Relaxed crystal structures

CaTa2O6 (P-31m), relaxed in HSE06:
{"group": "P-31m", "cell": {"a": 5.273, "c": 5.006}, "sites": [["Ca", "1a", 0, 0, 0], ["Ta", "2d", "1/3", "2/3", 0.5], ["O", "6k", 0.371, 0, 0.2856]]}

CaTaSbO6 (P312), relaxed in HSE06:
{"group": "P312", "cell": {"a": 5.279, "c": 5.022}, "sites": [["Ca", "1a", 0, 0, 0], ["Ta", "1d", "1/3", "2/3", 0.5], ["Sb", "1f", "2/3", "1/3", 0.5], ["O", "6l", 0.3724, 0.0013, 0.2855]]}

CaTaSbO6 (P2/c), relaxed in HSE06:
{"group": "P2/c", "cell": {"a": 5.027, "b": 9.132, "c": 5.263, "beta": 90.22}, "sites": [["Ca", "2e", 0, 0.2499, 0.25], ["Ta", "2f", 0.5, 0.9179, 0.25], ["Sb", "2f", 0.5, 0.5824, 0.25], ["O", "4g", 0.2887, 0.7485, 0.1172], ["O", "4g", 0.2818, 0.9401, 0.5616], ["O", "4g", 0.2861, 0.5671, 0.5654]]}

CaTa2O4 (Pnnm), relaxed in HSE06:
{"group": "Pnnm", "cell": {"a": 11.726, "b": 5.002, "c": 2.967}, "sites": [["Ca", "2a", 0, 0, 0], ["Ta", "4g", 0.247, 0.6564, 0], ["O", "4g", 0.1427, 0.3171, 0], ["O", "4g", 0.3647, 0.3297, 0]]}

CaTa2O4 (Cmm2), relaxed in HSE06:
{"group": "Cmm2", "cell": {"a": 11.96, "b": 5.809, "c": 5.026}, "sites": [["Ca", "2a", 0, 0, 0.806], ["Ca", "2b", 0, 0.5, 0.1931], ["Ta", "4c", 0.25, 0.25, 0.3386], ["Ta", "4d", 0.254, 0, 0.8358], ["O", "4d", 0.144, 0, 0.5084], ["O", "4d", 0.3598, 0, 0.5007], ["O", "8f", 0.1381, 0.246, 0.003]]}

CaTa2O4 (Pbcn), relaxed in HSE06:
{"group": "Pbcn", "cell": {"a": 11.902, "b": 5.811, "c": 5.055}, "sites": [["Ca", "4c", 0, 0.1909, 0.25], ["Ta", "8d", 0.2509, 0.3745, 0.4008], ["O", "8d", 0.1434, 0.3786, 0.0672], ["O", "8d", 0.3634, 0.3801, 0.0678]]}
